Relaxed structures from a DFT study of these cases:
- HfCl4 adsorbed on a full inhibitor layer of acetylacetone (enol) (bound by Hacac → C5H7O2* + ½ H2; 2.5 per nm²) on bare Ru(0001)
- the reaction HfCl4 → HfCl3* + Cl* at a full inhibitor layer of acetylacetone (enol) (bound by Hacac → C5H7O2* + ½ H2; 2.5 per nm²) on bare Ru(0001)
- the reaction [C5H6O2]H* + HfCl4 → [C5H6O2]HfCl3* + HCl at a full inhibitor layer of acetylacetone (enol) (bound by Hacac → C5H7O2* + ½ H2; 2.5 per nm²) on bare Ru(0001)
- HfCl4 adsorbed on a full inhibitor layer of acetylacetone (enol) (bound by Hacac → C5H7O2* + ½ H2; 2.5 per nm²), less one molecule per cell, on bare Ru(0001)
- the reaction HfCl4 → HfCl3* + Cl* at a full inhibitor layer of acetylacetone (enol) (bound by Hacac → C5H7O2* + ½ H2; 2.5 per nm²), less one molecule per cell, on bare Ru(0001)

They can include metastable forms and reference structures, such as a clean host or a free molecule. Learned potentials proposed many of the starting structures, and made any amorphous part.

A slab (C20Cl4H28HfO8Ru100), relaxed in r2SCAN+rVV10 with the first 50 atoms held:
161
Lattice="13.485 0 0 -6.7425 11.6784 0 0 0 25" pbc="T T F"
Ru 0 1.557 6
Ru 2.697 1.557 6
Ru 5.394 1.557 6
Ru 8.091 1.557 6
Ru 10.788 1.557 6
Ru -1.349 3.893 6
Ru 1.348 3.893 6
Ru 4.045 3.893 6
Ru 6.742 3.893 6
Ru 9.439 3.893 6
Ru -2.697 6.229 6
Ru 0 6.229 6
Ru 2.697 6.229 6
Ru 5.394 6.229 6
Ru 8.091 6.229 6
Ru -4.046 8.564 6
Ru -1.349 8.564 6
Ru 1.348 8.564 6
Ru 4.045 8.564 6
Ru 6.742 8.564 6
Ru -5.394 10.9 6
Ru -2.697 10.9 6
Ru 0 10.9 6
Ru 2.697 10.9 6
Ru 5.394 10.9 6
Ru 1.348 0.779 8.126
Ru 4.045 0.779 8.126
Ru 6.742 0.779 8.126
Ru 9.439 0.779 8.126
Ru 12.136 0.779 8.126
Ru 0 3.114 8.126
Ru 2.697 3.114 8.126
Ru 5.394 3.114 8.126
Ru 8.091 3.114 8.126
Ru 10.788 3.114 8.126
Ru -1.349 5.45 8.126
Ru 1.348 5.45 8.126
Ru 4.045 5.45 8.126
Ru 6.742 5.45 8.126
Ru 9.439 5.45 8.126
Ru -2.697 7.786 8.126
Ru 0 7.786 8.126
Ru 2.697 7.786 8.126
Ru 5.394 7.786 8.126
Ru 8.091 7.786 8.126
Ru -4.046 10.121 8.126
Ru -1.349 10.121 8.126
Ru 1.348 10.121 8.126
Ru 4.045 10.121 8.126
Ru 6.742 10.121 8.126
Ru 5.389 1.559 10.249
Ru 1.355 3.89 10.233
Ru 4.037 3.903 10.247
Ru 0.003 6.227 10.247
Ru 2.692 6.227 10.244
Ru 8.094 6.235 10.246
Ru 1.348 8.559 10.25
Ru 4.039 8.558 10.241
Ru 0.012 10.913 10.237
Ru 2.712 10.906 10.223
Ru 2.692 1.54 10.252
Ru 10.788 1.544 10.255
Ru -0.004 1.554 10.264
Ru 8.104 1.553 10.258
Ru -1.343 3.892 10.255
Ru 6.758 3.903 10.256
Ru 9.44 3.897 10.255
Ru -2.706 6.227 10.257
Ru 5.396 6.229 10.256
Ru -4.049 8.552 10.256
Ru -1.349 8.562 10.251
Ru 6.744 8.561 10.267
Ru -5.399 10.9 10.258
Ru -2.702 10.909 10.264
Ru 5.383 10.915 10.263
Ru 1.341 0.777 12.327
Ru 4.02 0.796 12.327
Ru 6.7 0.786 12.279
Ru 12.14 0.782 12.29
Ru -0.02 3.11 12.308
Ru 2.702 3.106 12.279
Ru 5.409 3.124 12.267
Ru 8.106 3.122 12.317
Ru 10.816 3.098 12.271
Ru -1.324 5.441 12.279
Ru 6.748 5.449 12.282
Ru 9.474 5.418 12.349
Ru -2.653 7.766 12.301
Ru 0.013 7.781 12.267
Ru 2.703 7.803 12.297
Ru 5.362 7.771 12.293
Ru -4.036 10.102 12.288
Ru -1.335 10.118 12.269
Ru 1.292 10.104 12.29
Ru 4.051 10.106 12.292
Ru 6.709 10.131 12.3
Ru 4.109 5.414 12.384
Ru 1.314 5.467 12.41
Ru 8.046 7.801 12.425
Ru 9.492 0.805 12.469
H 2.659 3.374 14.214
C 2.827 4.498 14.151
C 0.334 4.659 14.21
H 5.141 2.883 14.262
H 6.563 10.495 14.331
O 6.756 0.715 14.368
O 1.466 0.803 14.445
H 0.285 3.548 14.351
C 4.203 4.87 14.448
O -2.815 7.667 14.417
Cl 3.735 8.631 14.4
C 8.142 8.934 14.418
O -4.175 9.708 14.442
C 0.628 10.104 14.368
C 0.989 11.49 14.413
C 3.848 0.705 14.499
C 9.388 1.697 14.464
O 8.313 2.631 14.498
C 1.633 5.242 14.532
C 9.726 5.477 14.523
C -3.902 6.892 14.466
H -3.424 8.999 14.54
H -2.777 11.296 14.543
C 9.083 0.302 14.564
H 7.499 2.023 14.571
H 11.056 3.09 14.623
C 8.288 7.528 14.573
H -0.433 9.938 14.603
H -0.494 5.15 14.728
C 5.158 3.796 14.902
H 8.899 4.916 14.948
H -2.783 5.154 14.871
H 1.269 9.4 14.883
H 6.181 4.177 14.954
H 7.483 6.962 15.028
C 6.977 9.675 14.975
H 3.078 11.311 14.991
C 2.563 1.019 15.095
H 4.671 1.122 15.07
H 11.362 1.463 15.231
C 10.602 2.238 15.151
H 6.165 9.002 15.228
O 4.329 5.93 15.423
O 1.712 6.282 15.365
H 5.224 6.297 15.39
H 0.361 1.269 15.458
H 4.874 3.417 15.893
H 7.3 10.212 15.875
H 10.336 2.588 16.156
C 2.454 1.548 16.414
O 0.099 1.631 16.36
Hf 2.956 7.11 16.665
H 3.354 1.698 16.992
C 1.241 1.816 17.004
Cl 5.142 7.831 17.426
Cl 1.688 8.927 17.45
Cl 2.626 5.465 18.301
C 1.077 2.306 18.391
H 0.535 3.254 18.384
H 2.035 2.451 18.882
H 0.474 1.591 18.957

A slab (C20Cl4H28HfO8Ru100), relaxed in r2SCAN+rVV10 with the first 50 atoms held:
161
Lattice="13.485 0 0 -6.7425 11.6784 0 0 0 25" pbc="T T F"
Ru 0 1.557 6
Ru 2.697 1.557 6
Ru 5.394 1.557 6
Ru 8.091 1.557 6
Ru 10.788 1.557 6
Ru -1.349 3.893 6
Ru 1.348 3.893 6
Ru 4.045 3.893 6
Ru 6.742 3.893 6
Ru 9.439 3.893 6
Ru -2.697 6.229 6
Ru 0 6.229 6
Ru 2.697 6.229 6
Ru 5.394 6.229 6
Ru 8.091 6.229 6
Ru -4.046 8.564 6
Ru -1.349 8.564 6
Ru 1.348 8.564 6
Ru 4.045 8.564 6
Ru 6.742 8.564 6
Ru -5.394 10.9 6
Ru -2.697 10.9 6
Ru 0 10.9 6
Ru 2.697 10.9 6
Ru 5.394 10.9 6
Ru 1.348 0.779 8.126
Ru 4.045 0.779 8.126
Ru 6.742 0.779 8.126
Ru 9.439 0.779 8.126
Ru 12.136 0.779 8.126
Ru 0 3.114 8.126
Ru 2.697 3.114 8.126
Ru 5.394 3.114 8.126
Ru 8.091 3.114 8.126
Ru 10.788 3.114 8.126
Ru -1.349 5.45 8.126
Ru 1.348 5.45 8.126
Ru 4.045 5.45 8.126
Ru 6.742 5.45 8.126
Ru 9.439 5.45 8.126
Ru -2.697 7.786 8.126
Ru 0 7.786 8.126
Ru 2.697 7.786 8.126
Ru 5.394 7.786 8.126
Ru 8.091 7.786 8.126
Ru -4.046 10.121 8.126
Ru -1.349 10.121 8.126
Ru 1.348 10.121 8.126
Ru 4.045 10.121 8.126
Ru 6.742 10.121 8.126
Ru 5.387 1.559 10.246
Ru -1.345 3.892 10.247
Ru 1.354 3.891 10.238
Ru 4.034 3.9 10.244
Ru 6.751 3.902 10.246
Ru 0.002 6.223 10.244
Ru 2.697 6.227 10.233
Ru 5.392 6.236 10.25
Ru -1.351 8.568 10.244
Ru 0.017 10.909 10.24
Ru 2.714 10.906 10.244
Ru -0.008 1.547 10.258
Ru 2.692 1.548 10.263
Ru 10.785 1.541 10.26
Ru 8.106 1.553 10.26
Ru 9.439 3.898 10.251
Ru -2.712 6.225 10.25
Ru 8.09 6.241 10.255
Ru 4.027 8.547 10.267
Ru -4.054 8.552 10.255
Ru 1.362 8.564 10.258
Ru 6.742 8.561 10.258
Ru -5.398 10.898 10.262
Ru -2.704 10.91 10.261
Ru 5.383 10.904 10.266
Ru -0.004 7.794 12.249
Ru 1.33 0.787 12.325
Ru 4.018 0.822 12.33
Ru 6.691 0.795 12.276
Ru 12.137 0.772 12.292
Ru -0.022 3.082 12.266
Ru 2.694 3.121 12.277
Ru 5.407 3.123 12.258
Ru 8.096 3.129 12.308
Ru 10.833 3.099 12.276
Ru -1.328 5.433 12.265
Ru 9.477 5.421 12.349
Ru 6.745 5.462 12.279
Ru -2.648 7.765 12.277
Ru 2.685 7.751 12.341
Ru 5.393 7.762 12.277
Ru -4.023 10.102 12.289
Ru -1.328 10.128 12.266
Ru 1.299 10.105 12.299
Ru 4.052 10.071 12.337
Ru 6.721 10.127 12.291
Ru 1.263 5.438 12.386
Ru 4.128 5.4 12.407
Ru 9.474 0.815 12.475
Ru 8.047 7.815 12.479
C 3.059 4.89 14.309
O 6.697 0.765 14.364
O 1.429 0.931 14.434
C 1.97 5.853 14.395
O -2.684 7.645 14.387
O -3.995 9.712 14.429
C 0.624 10.164 14.36
C 0.946 11.563 14.415
C 3.804 0.903 14.505
C 9.326 1.787 14.473
O 8.25 2.713 14.476
H 5.21 3.148 14.515
H 2.763 3.854 14.533
C 4.459 5.181 14.493
C 0.618 5.426 14.506
C 9.835 5.471 14.511
C -3.781 6.886 14.466
H -3.252 8.996 14.507
C 8.311 8.956 14.479
H 6.76 10.508 14.478
H -2.839 11.491 14.534
C 9.023 0.404 14.585
H 7.438 2.108 14.56
H 11.066 3.11 14.61
H 5.414 6.89 14.595
O 2.297 7.173 14.577
C 8.428 7.547 14.619
H -0.432 9.97 14.602
H -2.66 5.143 14.817
H -0.094 6.177 14.842
Cl 4.117 9.495 14.77
H 0.425 4.421 14.871
H 1.282 9.478 14.877
C 5.351 4.106 15.045
H 6.402 4.395 14.969
H 9.021 4.916 14.967
H 3.016 11.44 15.041
C 2.517 1.238 15.067
H 4.63 1.324 15.068
H 7.639 7.004 15.127
C 7.216 9.727 15.119
C 10.542 2.317 15.164
O 4.792 6.413 15.188
H 11.256 1.51 15.313
H 0.302 1.526 15.368
H 6.433 9.068 15.47
H -5.855 10.275 15.973
H 10.263 2.736 16.138
H 5.119 3.92 16.103
O 0.034 1.979 16.225
C 2.388 1.882 16.331
Hf 3.337 7.667 16.358
H 3.28 2.093 16.902
C 1.167 2.207 16.873
Cl 2.739 5.646 17.438
Cl 1.747 9.046 17.415
Cl 5.245 8.184 17.68
H 0.439 3.757 18.115
C 0.979 2.813 18.211
H 1.929 2.997 18.705
H 0.366 2.146 18.822

A slab (C20Cl4H28HfO8Ru100), relaxed in r2SCAN+rVV10 with the first 50 atoms held:
161
Lattice="13.485 0 0 -6.7425 11.6784 0 0 0 25" pbc="T T F"
Ru 0 1.557 6
Ru 2.697 1.557 6
Ru 5.394 1.557 6
Ru 8.091 1.557 6
Ru 10.788 1.557 6
Ru -1.349 3.893 6
Ru 1.348 3.893 6
Ru 4.045 3.893 6
Ru 6.742 3.893 6
Ru 9.439 3.893 6
Ru -2.697 6.229 6
Ru 0 6.229 6
Ru 2.697 6.229 6
Ru 5.394 6.229 6
Ru 8.091 6.229 6
Ru -4.046 8.564 6
Ru -1.349 8.564 6
Ru 1.348 8.564 6
Ru 4.045 8.564 6
Ru 6.742 8.564 6
Ru -5.394 10.9 6
Ru -2.697 10.9 6
Ru 0 10.9 6
Ru 2.697 10.9 6
Ru 5.394 10.9 6
Ru 1.348 0.779 8.126
Ru 4.045 0.779 8.126
Ru 6.742 0.779 8.126
Ru 9.439 0.779 8.126
Ru 12.136 0.779 8.126
Ru 0 3.114 8.126
Ru 2.697 3.114 8.126
Ru 5.394 3.114 8.126
Ru 8.091 3.114 8.126
Ru 10.788 3.114 8.126
Ru -1.349 5.45 8.126
Ru 1.348 5.45 8.126
Ru 4.045 5.45 8.126
Ru 6.742 5.45 8.126
Ru 9.439 5.45 8.126
Ru -2.697 7.786 8.126
Ru 0 7.786 8.126
Ru 2.697 7.786 8.126
Ru 5.394 7.786 8.126
Ru 8.091 7.786 8.126
Ru -4.046 10.121 8.126
Ru -1.349 10.121 8.126
Ru 1.348 10.121 8.126
Ru 4.045 10.121 8.126
Ru 6.742 10.121 8.126
Ru 5.391 1.564 10.25
Ru 1.352 3.885 10.228
Ru 4.034 3.896 10.246
Ru 2.692 6.231 10.25
Ru 8.094 6.24 10.244
Ru 6.753 8.562 10.243
Ru -5.397 10.893 10.248
Ru -2.693 10.909 10.234
Ru 5.39 10.904 10.233
Ru -0.006 1.562 10.258
Ru 2.695 1.551 10.254
Ru 8.094 1.555 10.261
Ru 10.781 1.559 10.268
Ru -1.348 3.9 10.263
Ru 6.742 3.902 10.251
Ru 9.442 3.888 10.252
Ru -2.69 6.23 10.265
Ru -0.003 6.229 10.252
Ru 5.388 6.236 10.25
Ru -4.046 8.553 10.259
Ru -1.346 8.562 10.252
Ru 1.357 8.565 10.254
Ru 4.038 8.557 10.256
Ru 0.016 10.909 10.25
Ru 2.704 10.908 10.251
Ru 1.347 0.79 12.301
Ru 4.015 0.758 12.329
Ru 6.697 0.776 12.3
Ru 12.148 0.759 12.301
Ru -0.036 3.127 12.311
Ru 2.72 3.102 12.296
Ru 5.386 3.12 12.272
Ru 8.068 3.124 12.309
Ru 10.8 3.122 12.29
Ru -1.344 5.443 12.309
Ru 6.721 5.463 12.277
Ru 9.43 5.462 12.304
Ru -2.672 7.784 12.34
Ru 0.02 7.793 12.277
Ru 2.718 7.803 12.298
Ru 5.38 7.77 12.282
Ru -4.022 10.146 12.287
Ru -1.341 10.105 12.257
Ru 1.328 10.083 12.34
Ru 4.085 10.1 12.317
Ru 6.73 10.102 12.284
Ru 9.45 0.833 12.44
Ru 1.328 5.477 12.404
Ru 4.087 5.457 12.376
Ru 8.098 7.745 12.361
C 0.135 4.592 14.111
C 2.64 4.584 14.185
H 9.286 5.612 14.182
C 8.603 6.546 14.172
H -3.834 10.342 14.161
C -3.202 11.31 14.165
H 0.121 3.471 14.286
H 2.598 3.453 14.259
Cl 5.539 10.935 14.251
O 6.767 0.654 14.409
O 1.506 0.813 14.423
C 9.329 1.886 14.458
O 8.191 2.724 14.486
H 10.805 3.485 14.544
C 3.974 5.119 14.473
C 1.386 5.223 14.527
O -2.881 7.785 14.487
C 0.954 10.123 14.496
C 1.096 11.545 14.461
C 9.141 0.484 14.578
H 7.418 2.07 14.573
H -0.735 5.042 14.612
H 4.37 7.057 14.618
H 4.961 3.206 14.667
H 7.696 6.261 14.709
H -2.284 11.07 14.704
C -4.117 7.582 14.842
H -0.021 9.763 14.821
C 2.698 0.572 14.88
H 1.788 9.6 14.955
H 3.194 11.561 15.001
H 11.361 1.897 15.148
C 10.506 2.567 15.086
H 5.966 4.605 15.123
C 4.954 4.196 15.156
O 3.962 6.389 15.216
O 1.326 6.216 15.429
H 0.863 1.646 15.614
H -2.367 8.747 15.745
C -4.664 8.294 15.949
C 3.088 1.149 16.12
H 10.226 2.902 16.092
H 4.677 4.03 16.206
H 7.777 8.15 16.192
H 4.077 0.937 16.502
O 0.948 2.072 16.518
Cl 3.93 9.034 16.496
O -2.597 9.267 16.563
Hf 2.488 7.158 16.689
C -3.897 9.08 16.766
C 2.192 1.826 16.91
Cl 0.719 8.299 17.732
H -4.179 10.825 17.925
C -4.416 9.76 17.977
H -5.491 9.63 18.076
C 2.482 2.263 18.296
Cl 3.257 5.707 18.343
H 3.547 2.232 18.513
H 2.101 3.27 18.461
H -3.917 9.361 18.864
H 1.957 1.604 18.994

A slab (C20Cl4H28HfO8Ru100), relaxed in r2SCAN+rVV10 with the first 50 atoms held:
161
Lattice="13.485 0 0 -6.7425 11.6784 0 0 0 25" pbc="T T F"
Ru 0 1.557 6
Ru 2.697 1.557 6
Ru 5.394 1.557 6
Ru 8.091 1.557 6
Ru 10.788 1.557 6
Ru -1.349 3.893 6
Ru 1.348 3.893 6
Ru 4.045 3.893 6
Ru 6.742 3.893 6
Ru 9.439 3.893 6
Ru -2.697 6.229 6
Ru 0 6.229 6
Ru 2.697 6.229 6
Ru 5.394 6.229 6
Ru 8.091 6.229 6
Ru -4.046 8.564 6
Ru -1.349 8.564 6
Ru 1.348 8.564 6
Ru 4.045 8.564 6
Ru 6.742 8.564 6
Ru -5.394 10.9 6
Ru -2.697 10.9 6
Ru 0 10.9 6
Ru 2.697 10.9 6
Ru 5.394 10.9 6
Ru 1.348 0.779 8.126
Ru 4.045 0.779 8.126
Ru 6.742 0.779 8.126
Ru 9.439 0.779 8.126
Ru 12.136 0.779 8.126
Ru 0 3.114 8.126
Ru 2.697 3.114 8.126
Ru 5.394 3.114 8.126
Ru 8.091 3.114 8.126
Ru 10.788 3.114 8.126
Ru -1.349 5.45 8.126
Ru 1.348 5.45 8.126
Ru 4.045 5.45 8.126
Ru 6.742 5.45 8.126
Ru 9.439 5.45 8.126
Ru -2.697 7.786 8.126
Ru 0 7.786 8.126
Ru 2.697 7.786 8.126
Ru 5.394 7.786 8.126
Ru 8.091 7.786 8.126
Ru -4.046 10.121 8.126
Ru -1.349 10.121 8.126
Ru 1.348 10.121 8.126
Ru 4.045 10.121 8.126
Ru 6.742 10.121 8.126
Ru 5.391 1.565 10.25
Ru 1.352 3.886 10.228
Ru 4.033 3.895 10.246
Ru 2.691 6.231 10.249
Ru 8.094 6.241 10.244
Ru 6.752 8.563 10.242
Ru -5.397 10.894 10.248
Ru -2.694 10.908 10.233
Ru 0.015 10.909 10.25
Ru 5.391 10.905 10.233
Ru -0.006 1.563 10.258
Ru 2.695 1.552 10.255
Ru 8.094 1.555 10.261
Ru 10.781 1.559 10.267
Ru -1.349 3.9 10.262
Ru 6.742 3.902 10.251
Ru 9.441 3.889 10.252
Ru -2.691 6.231 10.264
Ru -0.003 6.229 10.252
Ru 5.388 6.236 10.25
Ru -4.046 8.554 10.259
Ru -1.346 8.562 10.252
Ru 1.357 8.565 10.253
Ru 4.038 8.557 10.256
Ru 2.704 10.908 10.252
Ru 1.346 0.791 12.302
Ru 4.014 0.761 12.329
Ru 6.697 0.776 12.3
Ru 12.148 0.76 12.301
Ru -0.037 3.126 12.311
Ru 2.722 3.104 12.297
Ru 5.386 3.12 12.272
Ru 8.067 3.125 12.31
Ru 10.799 3.122 12.289
Ru -1.345 5.442 12.309
Ru 6.721 5.463 12.277
Ru 9.431 5.463 12.304
Ru -2.67 7.785 12.339
Ru 0.02 7.793 12.277
Ru 2.719 7.803 12.298
Ru 5.381 7.771 12.282
Ru -4.022 10.146 12.286
Ru -1.341 10.105 12.257
Ru 1.327 10.083 12.34
Ru 4.085 10.1 12.317
Ru 6.731 10.102 12.284
Ru 9.45 0.833 12.438
Ru 1.327 5.476 12.401
Ru 4.087 5.456 12.379
Ru 8.098 7.745 12.361
C 0.136 4.597 14.108
C 2.642 4.585 14.19
H 9.283 5.613 14.181
C 8.605 6.55 14.173
H -3.834 10.341 14.16
C -3.201 11.31 14.164
H 0.123 3.476 14.285
H 2.6 3.456 14.269
Cl 5.538 10.936 14.251
O 6.768 0.651 14.409
O 1.507 0.813 14.424
C 9.328 1.889 14.459
O 8.189 2.724 14.487
C 3.976 5.123 14.476
C 1.388 5.226 14.525
O -2.873 7.781 14.487
C 0.961 10.122 14.497
C 1.099 11.544 14.461
C 9.143 0.486 14.576
H 7.417 2.068 14.572
H 10.792 3.495 14.557
H -0.733 5.046 14.61
H 4.363 7.063 14.613
H 4.96 3.211 14.684
H 7.698 6.268 14.711
H -2.282 11.069 14.701
C -4.109 7.58 14.845
H -0.013 9.759 14.824
C 2.699 0.572 14.879
H 1.797 9.602 14.954
H 3.199 11.567 14.998
H 11.361 1.906 15.146
C 10.502 2.571 15.092
H 5.97 4.611 15.122
C 4.957 4.204 15.163
O 3.963 6.395 15.216
O 1.326 6.224 15.423
H 0.865 1.643 15.615
H -2.356 8.743 15.737
C -4.65 8.292 15.955
C 3.09 1.146 16.12
H 10.222 2.893 16.102
H 4.683 4.052 16.215
H 7.792 8.149 16.202
H 4.08 0.933 16.501
O 0.95 2.068 16.521
Cl 3.929 9.036 16.508
O -2.58 9.264 16.556
Hf 2.484 7.162 16.69
C -3.878 9.078 16.768
C 2.194 1.822 16.911
Cl 0.71 8.293 17.736
H -4.156 10.822 17.928
C -4.39 9.757 17.983
H -5.464 9.624 18.089
C 2.484 2.253 18.299
Cl 3.247 5.704 18.339
H 3.549 2.22 18.517
H 2.104 3.26 18.468
H -3.883 9.36 18.865
H 1.958 1.592 18.994

A slab (C20Cl3H27HfO8Ru100), relaxed in r2SCAN+rVV10 with the first 50 atoms held:
159
Lattice="13.485 0 0 -6.7425 11.6784 0 0 0 25" pbc="T T F"
Ru 0 1.557 6
Ru 2.697 1.557 6
Ru 5.394 1.557 6
Ru 8.091 1.557 6
Ru 10.788 1.557 6
Ru -1.349 3.893 6
Ru 1.348 3.893 6
Ru 4.045 3.893 6
Ru 6.742 3.893 6
Ru 9.439 3.893 6
Ru -2.697 6.229 6
Ru 0 6.229 6
Ru 2.697 6.229 6
Ru 5.394 6.229 6
Ru 8.091 6.229 6
Ru -4.046 8.564 6
Ru -1.349 8.564 6
Ru 1.348 8.564 6
Ru 4.045 8.564 6
Ru 6.742 8.564 6
Ru -5.394 10.9 6
Ru -2.697 10.9 6
Ru 0 10.9 6
Ru 2.697 10.9 6
Ru 5.394 10.9 6
Ru 1.348 0.779 8.126
Ru 4.045 0.779 8.126
Ru 6.742 0.779 8.126
Ru 9.439 0.779 8.126
Ru 12.136 0.779 8.126
Ru 0 3.114 8.126
Ru 2.697 3.114 8.126
Ru 5.394 3.114 8.126
Ru 8.091 3.114 8.126
Ru 10.788 3.114 8.126
Ru -1.349 5.45 8.126
Ru 1.348 5.45 8.126
Ru 4.045 5.45 8.126
Ru 6.742 5.45 8.126
Ru 9.439 5.45 8.126
Ru -2.697 7.786 8.126
Ru 0 7.786 8.126
Ru 2.697 7.786 8.126
Ru 5.394 7.786 8.126
Ru 8.091 7.786 8.126
Ru -4.046 10.121 8.126
Ru -1.349 10.121 8.126
Ru 1.348 10.121 8.126
Ru 4.045 10.121 8.126
Ru 6.742 10.121 8.126
Ru 0.001 1.55 10.242
Ru 2.683 1.553 10.236
Ru 5.403 1.551 10.244
Ru 1.356 3.894 10.234
Ru 4.034 3.894 10.248
Ru 2.71 6.216 10.242
Ru 5.392 6.224 10.236
Ru 1.345 8.569 10.245
Ru -2.687 10.88 10.248
Ru -0.004 10.9 10.233
Ru 2.705 10.909 10.238
Ru 5.39 10.899 10.246
Ru 8.096 1.553 10.251
Ru 10.795 1.558 10.258
Ru -1.345 3.896 10.253
Ru 6.744 3.89 10.251
Ru 9.445 3.896 10.259
Ru -2.702 6.225 10.253
Ru 0.008 6.218 10.257
Ru 8.095 6.234 10.257
Ru -4.046 8.557 10.255
Ru -1.347 8.58 10.26
Ru 4.039 8.555 10.26
Ru 6.737 8.565 10.276
Ru -5.399 10.894 10.267
Ru 1.322 0.785 12.318
Ru 4.045 0.784 12.279
Ru 6.724 0.758 12.303
Ru 12.159 0.769 12.27
Ru 2.733 3.041 12.322
Ru 0.003 3.099 12.266
Ru 5.413 3.109 12.251
Ru 8.081 3.119 12.307
Ru 10.851 3.114 12.313
Ru -1.324 5.442 12.276
Ru 1.308 5.445 12.345
Ru 6.739 5.422 12.269
Ru 9.449 5.428 12.347
Ru -2.654 7.783 12.32
Ru -0.022 7.798 12.27
Ru 2.659 7.795 12.292
Ru 5.357 7.764 12.316
Ru 8.052 7.778 12.347
Ru -4.011 10.113 12.319
Ru -1.363 10.106 12.317
Ru 1.339 10.105 12.311
Ru 4.062 10.124 12.272
Ru 6.688 10.132 12.338
Ru 9.507 0.787 12.382
Ru 4.088 5.381 12.441
H 3.998 0.931 14.134
C 3.532 1.998 14.144
H 11.161 3.441 14.335
H 6.452 10.642 14.27
O 6.987 0.681 14.393
O 1.422 0.967 14.43
C 9.468 1.991 14.43
C 4.798 5.882 14.442
C 2.297 6.229 14.433
C 9.395 6.965 14.416
O 2.505 7.546 14.377
O -2.917 7.625 14.411
C 8.092 9.129 14.407
O -4.276 9.895 14.421
C 1.343 11.603 14.429
C 9.361 0.585 14.541
O 8.293 2.739 14.48
H 6.86 5.176 14.53
C 3.47 5.384 14.526
C 9.52 5.553 14.519
C 0.991 5.679 14.521
O 4.995 7.288 14.502
C 8.168 7.707 14.5
C 1.288 10.187 14.472
H 7.554 1.996 14.555
H 4.041 7.642 14.571
H 4.272 2.57 14.707
H 0.205 6.369 14.814
C 2.295 1.817 14.879
H 3.319 4.396 14.93
H -2.993 5.282 14.917
H 7.309 7.214 14.927
H 2.176 9.702 14.864
H 0.375 9.756 14.85
C 6.886 9.834 14.933
H 10.193 0.028 14.954
C 10.668 2.678 14.986
H 0.915 4.684 14.951
H 8.702 4.994 14.953
C 5.918 5.136 15.099
H 11.433 1.952 15.245
H 5.67 4.08 15.205
H 6.092 9.141 15.19
Hf -2.476 9.428 15.406
H 0.285 1.09 15.507
H 7.203 10.407 15.811
H 10.371 3.237 15.88
C 2.029 2.484 16.108
H 6.122 5.557 16.091
Cl -1.988 11.555 16.334
O -0.083 1.472 16.363
Cl -0.651 8.201 16.352
H 2.788 3.119 16.541
C 0.861 2.298 16.8
Cl -3.923 8.785 17.19
H -0.373 3.579 17.945
C 0.531 2.978 18.074
H 1.342 3.622 18.404
H 0.316 2.236 18.847
